Relaxed surfaces of La2MoO5 (P4/m)

Miller indices refer to the conventional cell with roughly a = 12.6 Å, c = 6.0 Å. A slab's termination, or an adsorbate's site, needn't be the most stable one. Unless it was free, the lattice is the bulk crystal's, which may come from another functional.

A (201) slab with OH added as an adsorbate (1 H, 32 La, 16 Mo and 81 O atoms, net moment 3 μB), relaxed in r2SCAN+U with the first 38 atoms held:
130
Lattice="12.62 0 0 0 17.6455 0 0 0 24.5998" pbc="T T F"
O 0.244 4.352 6.427
O 5.031 12.418 6.788
La 11.456 6.385 7.049
O 12.125 8.504 6.993
O 5.797 17.094 7.021
O 4.803 3.488 7.136
O 11.031 12.186 7.082
La 4.89 15.027 7.091
O 1.747 2.103 7.203
La 3.794 0.87 7.604
Mo 0.282 3.097 7.723
La 10.199 9.788 7.682
O 3.168 7.441 7.838
O 8.207 11.486 7.762
Mo 6.348 11.761 7.787
O 3.189 16.379 7.755
O 8.042 2.604 7.856
La 2.953 5.264 7.898
O 9.668 7.51 7.894
O 1.769 11.364 7.9
O 6.924 14.004 7.925
O 9.421 16.171 7.866
Mo 6.318 3.131 8.085
O 5.917 9.959 8.053
Mo 0.024 12.061 8.055
La 9.341 13.8 8.052
La 7.651 17.537 8.373
La 1.325 8.889 8.533
O 11.882 1.833 8.635
O 11.261 4.639 8.673
O 0.632 6.401 8.691
O 0.503 15.319 8.88
O 6.756 6.56 9.012
O 12.035 10.476 9.023
O 5.752 1.584 9.056
O 1.286 3.909 9.171
La 4.933 8.207 9.208
La 11.191 16.857 9.268
O 4.499 14.357 9.329
O 4.355 5.464 9.646
La 3.35 12.093 9.64
O 5.902 12.093 9.645
Mo 0.016 13.724 9.699
O 10.745 14.46 9.709
O 3.092 0.876 9.849
La 9.8 3.013 9.808
Mo 6.305 4.915 9.821
O 3.205 9.712 9.94
Mo 6.422 14.178 9.949
O 9.346 0.748 10.006
La 8.875 7.216 10.022
O 9.552 9.632 9.992
La 2.642 15.996 10.046
Mo 12.563 5.327 10.12
O 6.795 16.08 10.087
O 8.196 13.362 10.305
O 8.192 4.782 10.445
O 1.891 13.643 10.502
La 1.221 1.971 10.79
O 11.235 6.639 10.761
La 7.825 10.991 10.806
O 0.53 17.381 10.768
O 6.908 8.589 10.899
O 0.69 8.772 10.96
O 12.016 3.846 11.103
La 4.814 1.547 11.346
O 1.404 5.908 11.338
La 11.442 10.54 11.285
O 5.763 3.873 11.406
O 12.096 12.783 11.352
O 10.75 16.52 11.628
O 4.469 7.793 11.774
O 4.442 16.766 11.762
O 5.851 14.118 12.002
O 3.022 2.953 12.079
La 3.715 5.302 12.08
Mo 0.028 7.29 12.076
O 3.28 11.758 12.109
La 10.002 14.176 12.053
O 9.446 2.815 12.188
Mo 6.23 16.029 12.15
La 2.76 9.49 12.267
O 9.52 11.636 12.28
Mo 6.342 7.596 12.379
O 1.89 15.704 12.397
Mo 0.006 16.443 12.42
La 9.275 0.398 12.532
O 6.71 0.475 12.521
O 8.305 7.017 12.594
O 8.149 15.786 12.736
La 1.432 13.32 12.845
La 7.763 4.347 12.869
O 11.3 8.689 13.001
O 0.587 2.034 13.058
O 6.85 10.842 13.059
O 5.893 6.026 13.17
O 12.136 14.845 13.238
O 11.933 6.025 13.514
O 1.276 7.934 13.504
O 0.71 10.704 13.509
La 11.33 3.591 13.645
La 4.963 12.684 13.713
O 4.473 1.082 13.981
La 3.336 16.401 14.002
Mo 0.023 0.454 14.069
O 10.902 1.146 14.248
O 2.936 5.034 14.233
Mo 6.255 9.495 14.21
O 3.222 14.019 14.229
O 5.747 16.202 14.167
O 6.788 2.537 14.308
La 9.838 7.117 14.301
Mo 6.339 0.843 14.436
La 2.439 2.734 14.383
O 9.458 4.974 14.357
O 9.453 13.815 14.363
Mo 12.283 9.489 14.462
O 4.562 10.024 14.463
La 8.848 11.692 14.531
O 7.91 0.073 14.874
O 1.678 0.371 15.004
O 6.847 13.057 15.039
La 7.749 15.162 14.999
La 1.111 6.103 15.079
O 10.916 10.551 15.056
O 0.519 3.954 15.163
O 7.678 9.223 15.25
O 12.178 8.108 15.652
O 5.746 0.525 16.275
H 4.812 0.709 16.412

A (201) slab (32 La, 16 Mo and 80 O atoms, net moment 2 μB), relaxed in r2SCAN+U with the first 38 atoms held:
128
Lattice="12.62 0 0 0 17.6455 0 0 0 24.5998" pbc="T T F"
O 0.244 4.352 6.427
O 5.031 12.418 6.788
La 11.456 6.385 7.049
O 12.125 8.504 6.993
O 5.797 17.094 7.021
O 4.803 3.488 7.136
O 11.031 12.186 7.082
La 4.89 15.027 7.091
O 1.747 2.103 7.203
La 3.794 0.87 7.604
Mo 0.282 3.097 7.723
La 10.199 9.788 7.682
O 3.168 7.441 7.838
O 8.207 11.486 7.762
Mo 6.348 11.761 7.787
O 3.189 16.379 7.755
O 8.042 2.604 7.856
La 2.953 5.264 7.898
O 9.668 7.51 7.894
O 1.769 11.364 7.9
O 6.924 14.004 7.925
O 9.421 16.171 7.866
Mo 6.318 3.131 8.085
O 5.917 9.959 8.053
Mo 0.024 12.061 8.055
La 9.341 13.8 8.052
La 7.651 17.537 8.373
La 1.325 8.889 8.533
O 11.882 1.833 8.635
O 11.261 4.639 8.673
O 0.632 6.401 8.691
O 0.503 15.319 8.88
O 6.756 6.56 9.012
O 12.035 10.476 9.023
O 5.752 1.584 9.056
O 1.286 3.909 9.171
La 4.933 8.207 9.208
La 11.191 16.857 9.268
O 4.499 14.367 9.334
O 4.351 5.468 9.645
La 3.349 12.093 9.644
O 5.9 12.099 9.643
Mo 0.012 13.722 9.699
O 10.742 14.457 9.708
La 9.799 3.04 9.801
Mo 6.312 4.915 9.818
O 3.104 0.884 9.851
O 3.204 9.719 9.94
O 9.342 0.752 10.009
La 8.87 7.218 10.03
O 9.549 9.634 9.994
Mo 6.421 14.179 9.951
Mo 12.569 5.329 10.122
La 2.637 15.997 10.05
O 6.793 16.085 10.104
O 8.192 13.367 10.31
O 8.181 4.78 10.446
O 1.886 13.644 10.503
La 1.228 1.975 10.813
O 11.234 6.636 10.764
La 7.816 10.988 10.81
O 0.533 17.388 10.758
O 6.889 8.599 10.888
O 0.692 8.766 10.956
O 12.027 3.846 11.102
La 4.843 1.569 11.3
O 1.415 5.896 11.34
La 11.434 10.531 11.287
O 12.088 12.775 11.349
O 5.732 3.882 11.387
O 10.74 16.515 11.606
O 4.461 7.786 11.775
O 4.442 16.804 11.812
O 5.843 14.09 12.004
O 3.057 2.887 12.13
La 3.723 5.29 12.093
Mo 0.036 7.282 12.074
O 3.275 11.763 12.113
La 9.993 14.17 12.061
O 9.479 2.812 12.159
Mo 6.208 15.998 12.161
La 2.762 9.485 12.266
O 9.512 11.633 12.282
Mo 6.345 7.605 12.381
O 1.884 15.706 12.397
Mo 12.617 16.44 12.405
O 6.735 0.431 12.505
La 9.283 0.424 12.453
O 8.31 7.102 12.596
La 1.416 13.306 12.841
O 8.133 15.808 12.786
La 7.705 4.247 12.938
O 11.311 8.678 12.999
O 0.573 2.039 13.075
O 6.839 10.849 13.064
O 5.906 6.029 13.161
O 12.122 14.842 13.225
O 11.939 6.019 13.514
O 1.284 7.925 13.499
O 0.709 10.706 13.507
La 11.317 3.601 13.644
La 4.944 12.682 13.733
Mo 12.603 0.448 14.052
La 3.283 16.378 14.051
O 10.854 1.125 14.226
O 6.78 2.528 14.155
O 2.926 5.013 14.241
Mo 6.242 9.504 14.218
O 5.695 16.136 14.188
La 9.826 7.108 14.288
O 3.186 14.008 14.252
Mo 6.282 0.738 14.367
O 4.433 1.04 14.393
La 2.422 2.719 14.443
O 9.456 4.972 14.355
O 9.445 13.801 14.369
Mo 12.289 9.482 14.46
O 4.546 10.031 14.455
La 8.844 11.677 14.535
O 1.6 0.331 15.02
O 10.909 10.534 15.045
La 7.733 15.14 15.024
La 1.109 6.097 15.084
O 6.833 13.051 15.065
O 0.507 3.951 15.189
O 7.651 9.258 15.278
O 7.561 0.05 15.397
O 12.214 8.118 15.665

A (201) slab with O added as an adsorbate (32 La, 16 Mo and 81 O atoms, net moment 4 μB), relaxed in r2SCAN+U with the first 38 atoms held:
129
Lattice="12.62 0 0 0 17.6455 0 0 0 24.5998" pbc="T T F"
O 0.244 4.352 6.427
O 5.031 12.418 6.788
La 11.456 6.385 7.049
O 12.125 8.504 6.993
O 5.797 17.094 7.021
O 4.803 3.488 7.136
O 11.031 12.186 7.082
La 4.89 15.027 7.091
O 1.747 2.103 7.203
La 3.794 0.87 7.604
Mo 0.282 3.097 7.723
La 10.199 9.788 7.682
O 3.168 7.441 7.838
O 8.207 11.486 7.762
Mo 6.348 11.761 7.787
O 3.189 16.379 7.755
O 8.042 2.604 7.856
La 2.953 5.264 7.898
O 9.668 7.51 7.894
O 1.769 11.364 7.9
O 6.924 14.004 7.925
O 9.421 16.171 7.866
Mo 6.318 3.131 8.085
O 5.917 9.959 8.053
Mo 0.024 12.061 8.055
La 9.341 13.8 8.052
La 7.651 17.537 8.373
La 1.325 8.889 8.533
O 11.882 1.833 8.635
O 11.261 4.639 8.673
O 0.632 6.401 8.691
O 0.503 15.319 8.88
O 6.756 6.56 9.012
O 12.035 10.476 9.023
O 5.752 1.584 9.056
O 1.286 3.909 9.171
La 4.933 8.207 9.208
La 11.191 16.857 9.268
O 4.507 14.351 9.319
O 4.354 5.476 9.644
La 3.344 12.094 9.624
O 5.902 12.091 9.648
Mo 0.019 13.723 9.698
O 10.746 14.455 9.71
La 9.798 3.004 9.806
Mo 6.306 4.916 9.819
O 3.093 0.883 9.85
O 3.206 9.721 9.936
Mo 6.426 14.163 9.936
O 9.352 0.742 9.969
La 8.877 7.205 10.024
O 9.562 9.629 9.992
La 2.633 16.007 10.042
Mo 12.564 5.326 10.12
O 6.77 16.063 10.158
O 8.197 13.355 10.288
O 8.188 4.781 10.448
O 1.894 13.647 10.497
La 1.226 1.98 10.796
O 11.242 6.643 10.768
La 7.836 10.975 10.797
O 0.531 17.385 10.766
O 6.916 8.592 10.892
O 0.698 8.778 10.958
O 12.021 3.848 11.104
O 1.409 5.91 11.333
La 11.449 10.536 11.288
La 4.82 1.577 11.356
O 5.751 3.896 11.404
O 12.108 12.777 11.352
O 10.745 16.529 11.633
O 4.42 16.742 11.739
O 4.478 7.814 11.777
O 5.89 14.308 12.018
O 3.017 2.98 12.084
La 3.717 5.318 12.083
Mo 0.043 7.295 12.079
O 3.304 11.784 12.096
La 10.017 14.177 12.053
O 6.777 0.357 12.196
O 9.459 2.814 12.181
Mo 6.24 16.18 12.175
La 2.769 9.504 12.265
O 9.52 11.64 12.276
Mo 6.355 7.612 12.386
O 1.881 15.705 12.391
Mo 12.616 16.453 12.416
La 9.253 0.412 12.557
O 8.318 7.054 12.599
O 8.167 15.721 12.731
La 1.437 13.328 12.838
La 7.749 4.312 12.886
O 11.32 8.692 13.004
O 6.848 10.863 13.045
O 0.597 2.042 13.062
O 5.907 6.043 13.169
O 12.14 14.847 13.232
O 11.947 6.033 13.52
O 1.301 7.933 13.497
O 0.728 10.716 13.509
La 11.342 3.597 13.641
La 4.976 12.713 13.683
O 4.479 1.044 13.841
La 3.289 16.437 13.995
Mo 0.023 0.467 14.067
O 5.757 16.3 14.127
O 6.74 2.529 14.203
O 2.956 5.038 14.243
Mo 6.243 9.531 14.21
O 3.252 14.044 14.209
O 10.909 1.161 14.261
O 9.469 4.972 14.347
La 9.855 7.108 14.288
La 2.467 2.735 14.396
O 4.551 10.076 14.437
O 9.506 13.815 14.392
Mo 12.302 9.496 14.463
La 8.858 11.698 14.526
Mo 6.237 0.872 14.647
O 7.889 0.072 14.729
O 1.678 0.38 14.999
O 10.918 10.548 15.04
O 6.858 13.117 14.981
La 7.831 15.193 14.974
La 1.135 6.101 15.085
O 0.54 3.958 15.16
O 7.644 9.314 15.285
O 12.225 8.129 15.663
O 5.748 0.868 16.279

A (201) slab with O added as an adsorbate (32 La, 16 Mo and 81 O atoms, net moment 2 μB), relaxed in r2SCAN+U with the first 38 atoms held:
129
Lattice="12.62 0 0 0 17.6455 0 0 0 24.5998" pbc="T T F"
O 0.244 4.352 6.427
O 5.031 12.418 6.788
La 11.456 6.385 7.049
O 12.125 8.504 6.993
O 5.797 17.094 7.021
O 4.803 3.488 7.136
O 11.031 12.186 7.082
La 4.89 15.027 7.091
O 1.747 2.103 7.203
La 3.794 0.87 7.604
Mo 0.282 3.097 7.723
La 10.199 9.788 7.682
O 3.168 7.441 7.838
O 8.207 11.486 7.762
Mo 6.348 11.761 7.787
O 3.189 16.379 7.755
O 8.042 2.604 7.856
La 2.953 5.264 7.898
O 9.668 7.51 7.894
O 1.769 11.364 7.9
O 6.924 14.004 7.925
O 9.421 16.171 7.866
Mo 6.318 3.131 8.085
O 5.917 9.959 8.053
Mo 0.024 12.061 8.055
La 9.341 13.8 8.052
La 7.651 17.537 8.373
La 1.325 8.889 8.533
O 11.882 1.833 8.635
O 11.261 4.639 8.673
O 0.632 6.401 8.691
O 0.503 15.319 8.88
O 6.756 6.56 9.012
O 12.035 10.476 9.023
O 5.752 1.584 9.056
O 1.286 3.909 9.171
La 4.933 8.207 9.208
La 11.191 16.857 9.268
O 4.614 14.334 9.339
O 4.353 5.482 9.64
La 3.338 12.056 9.645
O 5.9 12.061 9.654
Mo 0.027 13.72 9.699
O 10.731 14.427 9.718
O 3.092 0.872 9.847
La 9.798 2.999 9.804
Mo 6.304 4.915 9.822
O 3.2 9.713 9.934
O 9.355 0.734 9.958
La 8.875 7.187 10.024
O 9.555 9.624 9.992
Mo 6.416 14.137 9.983
O 6.792 16.022 10.045
Mo 12.562 5.324 10.12
La 2.608 16.045 10.063
O 8.105 13.398 10.256
O 8.185 4.776 10.449
O 1.918 13.656 10.477
La 1.24 1.99 10.794
O 11.236 6.638 10.762
La 7.81 10.909 10.809
O 0.537 17.389 10.761
O 6.913 8.582 10.889
O 0.689 8.773 10.958
O 12.021 3.845 11.103
O 1.408 5.907 11.332
La 11.442 10.533 11.291
La 4.846 1.55 11.382
O 5.745 3.894 11.398
O 12.132 12.769 11.351
O 10.748 16.529 11.639
O 4.425 16.671 11.686
O 4.48 7.811 11.78
O 5.867 14.08 11.888
O 3.017 2.983 12.077
La 3.711 5.303 12.082
Mo 0.033 7.283 12.077
O 3.271 11.753 12.082
La 10.065 14.187 12.102
Mo 6.261 16.134 12.104
O 9.457 2.801 12.172
O 9.492 11.664 12.232
O 6.763 0.386 12.272
La 2.752 9.48 12.276
Mo 6.354 7.59 12.392
O 1.881 15.708 12.395
Mo 0.001 16.455 12.417
La 9.217 0.41 12.553
O 8.315 7.057 12.599
O 8.158 15.658 12.678
La 1.452 13.334 12.839
La 7.736 4.271 12.896
O 11.305 8.681 12.996
O 6.855 10.81 13.048
O 0.604 2.029 13.057
O 5.904 6.029 13.178
O 12.145 14.842 13.243
O 11.94 6.018 13.512
O 1.287 7.922 13.498
O 0.717 10.697 13.511
La 11.341 3.576 13.642
La 4.977 12.679 13.67
O 4.439 1.036 13.807
La 3.333 16.436 13.991
Mo 0.026 0.457 14.059
O 5.764 16.327 14.148
O 6.733 2.474 14.155
O 2.956 5.026 14.243
Mo 6.235 9.497 14.23
O 3.266 14.029 14.189
O 10.912 1.15 14.253
O 9.46 4.95 14.346
La 9.852 7.082 14.291
La 2.488 2.707 14.389
O 4.545 10.055 14.44
O 9.5 13.802 14.396
Mo 12.285 9.48 14.46
La 8.836 11.696 14.52
Mo 6.251 0.794 14.59
O 7.936 0.041 14.73
La 7.796 15.198 14.949
O 1.675 0.363 14.995
O 10.898 10.539 15.019
O 6.854 13.093 14.962
La 1.131 6.077 15.083
O 0.536 3.943 15.155
O 7.631 9.298 15.31
O 12.202 8.113 15.656
O 5.723 0.77 16.213

A (201) slab with O added as an adsorbate (32 La, 16 Mo and 81 O atoms, net moment 2 μB), relaxed in r2SCAN+U with the first 38 atoms held:
129
Lattice="12.62 0 0 0 17.6455 0 0 0 24.5998" pbc="T T F"
O 0.244 4.352 6.427
O 5.031 12.418 6.788
La 11.456 6.385 7.049
O 12.125 8.504 6.993
O 5.797 17.094 7.021
O 4.803 3.488 7.136
O 11.031 12.186 7.082
La 4.89 15.027 7.091
O 1.747 2.103 7.203
La 3.794 0.87 7.604
Mo 0.282 3.097 7.723
La 10.199 9.788 7.682
O 3.168 7.441 7.838
O 8.207 11.486 7.762
Mo 6.348 11.761 7.787
O 3.189 16.379 7.755
O 8.042 2.604 7.856
La 2.953 5.264 7.898
O 9.668 7.51 7.894
O 1.769 11.364 7.9
O 6.924 14.004 7.925
O 9.421 16.171 7.866
Mo 6.318 3.131 8.085
O 5.917 9.959 8.053
Mo 0.024 12.061 8.055
La 9.341 13.8 8.052
La 7.651 17.537 8.373
La 1.325 8.889 8.533
O 11.882 1.833 8.635
O 11.261 4.639 8.673
O 0.632 6.401 8.691
O 0.503 15.319 8.88
O 6.756 6.56 9.012
O 12.035 10.476 9.023
O 5.752 1.584 9.056
O 1.286 3.909 9.171
La 4.933 8.207 9.208
La 11.191 16.857 9.268
O 4.507 14.359 9.323
O 4.356 5.472 9.642
La 3.349 12.091 9.644
O 5.902 12.093 9.646
Mo 0.014 13.718 9.699
O 10.748 14.457 9.706
La 9.794 3.012 9.807
Mo 6.312 4.919 9.824
O 3.108 0.843 9.867
O 3.206 9.721 9.941
O 9.346 0.747 9.976
La 8.877 7.211 10.03
O 9.557 9.633 9.997
Mo 6.419 14.155 9.954
La 2.601 15.99 10.02
Mo 12.563 5.326 10.119
O 6.81 16.073 10.117
O 8.2 13.355 10.293
O 8.189 4.785 10.458
O 1.885 13.647 10.501
La 1.24 1.975 10.787
O 11.239 6.639 10.766
La 7.826 10.983 10.813
O 0.514 17.383 10.765
O 6.914 8.594 10.896
O 0.693 8.774 10.958
O 12.017 3.844 11.102
O 1.407 5.909 11.331
La 11.444 10.526 11.289
O 12.095 12.773 11.348
La 4.852 1.58 11.358
O 5.753 3.886 11.407
O 10.721 16.512 11.646
O 4.519 16.624 11.68
O 4.479 7.808 11.777
O 5.853 14.102 11.989
La 10.03 14.155 12.044
O 3.015 2.986 12.061
La 3.716 5.316 12.08
Mo 0.042 7.292 12.079
O 3.281 11.775 12.107
Mo 6.229 16.06 12.105
O 9.434 2.804 12.182
La 2.768 9.497 12.275
O 9.522 11.638 12.287
O 6.71 0.401 12.372
Mo 6.357 7.607 12.387
O 1.909 15.74 12.406
Mo 12.615 16.447 12.417
La 9.213 0.417 12.534
O 8.318 7.059 12.605
O 8.053 15.702 12.643
La 1.439 13.327 12.846
La 7.729 4.289 12.912
O 0.602 2.019 13.049
O 11.314 8.686 13.006
O 6.842 10.865 13.061
O 5.908 6.037 13.168
O 12.15 14.834 13.231
O 11.944 6.019 13.513
O 1.297 7.922 13.499
O 0.716 10.706 13.514
La 11.342 3.581 13.63
O 4.43 1.004 13.745
La 4.968 12.719 13.707
Mo 0.013 0.454 14.065
O 5.749 16.131 14.051
La 3.301 16.415 14.057
O 10.9 1.152 14.241
O 2.957 5.021 14.239
Mo 6.236 9.523 14.216
O 3.211 14.039 14.242
O 6.689 2.533 14.287
O 9.464 4.954 14.345
La 9.859 7.091 14.287
La 2.476 2.711 14.372
O 4.538 10.045 14.441
O 9.453 13.848 14.354
Mo 6.246 0.818 14.521
Mo 12.288 9.492 14.47
La 8.845 11.704 14.535
O 7.908 0.034 14.699
O 1.661 0.361 15.007
O 10.909 10.551 15.048
O 6.856 13.093 15.046
La 7.765 15.179 14.995
O 0.539 3.936 15.142
La 1.132 6.08 15.078
O 7.638 9.318 15.291
O 12.205 8.114 15.658
O 5.626 0.542 16.097

A (201) slab with O added as an adsorbate (32 La, 16 Mo and 81 O atoms, net moment 4 μB), relaxed in r2SCAN+U with the first 38 atoms held:
129
Lattice="12.62 0 0 0 17.6455 0 0 0 24.5998" pbc="T T F"
O 0.244 4.352 6.427
O 5.031 12.418 6.788
La 11.456 6.385 7.049
O 12.125 8.504 6.993
O 5.797 17.094 7.021
O 4.803 3.488 7.136
O 11.031 12.186 7.082
La 4.89 15.027 7.091
O 1.747 2.103 7.203
La 3.794 0.87 7.604
Mo 0.282 3.097 7.723
La 10.199 9.788 7.682
O 3.168 7.441 7.838
O 8.207 11.486 7.762
Mo 6.348 11.761 7.787
O 3.189 16.379 7.755
O 8.042 2.604 7.856
La 2.953 5.264 7.898
O 9.668 7.51 7.894
O 1.769 11.364 7.9
O 6.924 14.004 7.925
O 9.421 16.171 7.866
Mo 6.318 3.131 8.085
O 5.917 9.959 8.053
Mo 0.024 12.061 8.055
La 9.341 13.8 8.052
La 7.651 17.537 8.373
La 1.325 8.889 8.533
O 11.882 1.833 8.635
O 11.261 4.639 8.673
O 0.632 6.401 8.691
O 0.503 15.319 8.88
O 6.756 6.56 9.012
O 12.035 10.476 9.023
O 5.752 1.584 9.056
O 1.286 3.909 9.171
La 4.933 8.207 9.208
La 11.191 16.857 9.268
O 4.508 14.357 9.323
O 4.355 5.472 9.642
La 3.348 12.089 9.641
O 5.901 12.089 9.648
Mo 0.015 13.717 9.698
O 10.748 14.456 9.707
La 9.798 3.01 9.805
Mo 6.309 4.917 9.821
O 3.111 0.843 9.87
O 3.205 9.719 9.939
O 9.35 0.746 9.971
La 8.878 7.208 10.027
O 9.559 9.631 9.996
Mo 6.416 14.149 9.959
La 2.601 15.991 10.02
Mo 12.563 5.325 10.121
O 6.81 16.07 10.124
O 8.2 13.352 10.292
O 8.186 4.782 10.456
O 1.886 13.646 10.499
La 1.246 1.976 10.789
O 11.239 6.639 10.767
La 7.829 10.98 10.809
O 0.514 17.386 10.765
O 6.916 8.591 10.896
O 0.693 8.773 10.959
O 12.021 3.843 11.102
O 1.407 5.909 11.334
La 11.446 10.524 11.29
O 12.097 12.771 11.347
La 4.859 1.587 11.365
O 5.75 3.894 11.408
O 10.72 16.515 11.648
O 4.517 16.621 11.686
O 4.48 7.808 11.776
O 5.855 14.115 11.994
La 10.03 14.155 12.043
O 3.018 2.986 12.07
La 3.715 5.316 12.083
Mo 0.04 7.29 12.083
O 3.279 11.771 12.102
Mo 6.238 16.09 12.099
O 9.444 2.808 12.178
O 6.733 0.403 12.316
La 2.765 9.494 12.274
O 9.523 11.635 12.286
Mo 6.356 7.605 12.387
O 1.906 15.736 12.398
Mo 12.612 16.448 12.415
La 9.212 0.424 12.534
O 8.317 7.047 12.603
O 8.054 15.696 12.65
La 1.44 13.327 12.843
La 7.736 4.297 12.903
O 0.603 2.02 13.05
O 11.312 8.685 13.009
O 6.849 10.861 13.059
O 5.906 6.037 13.174
O 12.151 14.834 13.227
O 11.942 6.02 13.517
O 1.295 7.922 13.501
O 0.714 10.706 13.512
La 11.343 3.582 13.633
La 4.974 12.712 13.684
O 4.43 0.993 13.756
La 3.295 16.414 14.046
Mo 0.012 0.454 14.064
O 5.76 16.209 14.066
O 10.9 1.154 14.242
O 6.694 2.51 14.228
O 2.955 5.021 14.242
Mo 6.242 9.519 14.214
O 3.223 14.039 14.231
O 9.464 4.954 14.349
La 9.854 7.092 14.291
La 2.475 2.71 14.377
O 4.541 10.035 14.432
O 9.46 13.842 14.357
Mo 6.242 0.806 14.538
Mo 12.287 9.491 14.471
La 8.846 11.7 14.533
O 7.909 0.03 14.704
O 1.661 0.359 15.004
O 6.856 13.097 15.035
La 7.771 15.176 14.989
O 0.538 3.937 15.146
La 1.132 6.08 15.081
O 10.909 10.552 15.05
O 7.643 9.311 15.291
O 12.206 8.115 15.66
O 5.653 0.63 16.138

A (201) slab (32 La, 16 Mo and 80 O atoms, net moment 2 μB), relaxed in r2SCAN+U with the first 38 atoms held:
128
Lattice="12.62 0 0 0 17.6455 0 0 0 24.5998" pbc="T T F"
O 0.244 4.352 6.427
O 5.031 12.418 6.788
La 11.456 6.385 7.049
O 12.125 8.504 6.993
O 5.797 17.094 7.021
O 4.803 3.488 7.136
O 11.031 12.186 7.082
La 4.89 15.027 7.091
O 1.747 2.103 7.203
La 3.794 0.87 7.604
Mo 0.282 3.097 7.723
La 10.199 9.788 7.682
O 3.168 7.441 7.838
O 8.207 11.486 7.762
Mo 6.348 11.761 7.787
O 3.189 16.379 7.755
O 8.042 2.604 7.856
La 2.953 5.264 7.898
O 9.668 7.51 7.894
O 1.769 11.364 7.9
O 6.924 14.004 7.925
O 9.421 16.171 7.866
Mo 6.318 3.131 8.085
O 5.917 9.959 8.053
Mo 0.024 12.061 8.055
La 9.341 13.8 8.052
La 7.651 17.537 8.373
La 1.325 8.889 8.533
O 11.882 1.833 8.635
O 11.261 4.639 8.673
O 0.632 6.401 8.691
O 0.503 15.319 8.88
O 6.756 6.56 9.012
O 12.035 10.476 9.023
O 5.752 1.584 9.056
O 1.286 3.909 9.171
La 4.933 8.207 9.208
La 11.191 16.857 9.268
O 4.502 14.359 9.324
O 4.357 5.471 9.641
La 3.349 12.088 9.646
O 5.902 12.094 9.645
Mo 0.016 13.716 9.698
O 10.748 14.455 9.703
La 9.796 2.998 9.821
Mo 6.316 4.914 9.825
O 3.102 0.849 9.868
O 3.208 9.723 9.94
Mo 6.414 14.153 9.948
O 9.355 0.737 9.971
La 8.877 7.207 10.026
O 9.558 9.633 9.995
La 2.597 15.989 10.016
Mo 12.562 5.325 10.119
O 6.789 16.071 10.106
O 8.194 13.361 10.299
O 8.191 4.781 10.452
O 1.887 13.646 10.498
La 1.224 1.977 10.79
O 11.245 6.644 10.769
La 7.827 10.979 10.812
O 0.512 17.383 10.767
O 6.913 8.599 10.889
O 0.698 8.782 10.96
O 12.023 3.844 11.107
O 1.407 5.912 11.33
La 11.444 10.521 11.289
O 12.096 12.77 11.346
La 4.821 1.589 11.352
O 5.75 3.88 11.405
O 10.728 16.505 11.654
O 4.529 16.665 11.697
O 4.48 7.812 11.772
O 3.016 2.986 12.05
O 5.83 14.093 11.982
La 10.037 14.144 12.036
La 3.719 5.324 12.074
Mo 0.048 7.298 12.085
O 3.285 11.776 12.112
Mo 6.227 16.015 12.098
O 9.456 2.793 12.197
La 2.773 9.5 12.275
O 9.523 11.635 12.282
O 6.743 0.415 12.35
Mo 6.359 7.617 12.386
O 1.911 15.737 12.388
Mo 12.616 16.446 12.422
La 9.266 0.407 12.596
O 8.322 7.08 12.607
O 8.043 15.703 12.612
La 1.445 13.32 12.847
La 7.744 4.305 12.923
O 11.324 8.695 13.014
O 0.615 2.021 13.058
O 6.849 10.866 13.063
O 5.911 6.045 13.16
O 12.161 14.832 13.232
O 11.955 6.031 13.519
O 1.307 7.931 13.499
O 0.724 10.719 13.52
La 11.352 3.597 13.645
La 4.971 12.715 13.741
O 4.379 1.035 13.895
O 5.741 16.086 14.047
La 3.304 16.421 14.024
Mo 0.026 0.457 14.078
O 2.963 5.024 14.234
Mo 6.248 9.524 14.221
O 3.207 14.035 14.25
Mo 6.359 0.892 14.279
O 10.927 1.172 14.277
O 6.778 2.655 14.34
La 9.861 7.112 14.294
O 9.462 13.85 14.334
La 2.49 2.712 14.366
O 9.485 4.978 14.355
O 4.55 10.047 14.449
Mo 12.296 9.505 14.476
La 8.843 11.714 14.535
O 7.977 17.606 14.771
O 1.66 0.342 15.031
La 7.785 15.212 14.985
La 1.143 6.088 15.079
O 10.915 10.561 15.055
O 6.862 13.081 15.053
O 0.54 3.952 15.159
O 7.65 9.306 15.294
O 12.225 8.131 15.667
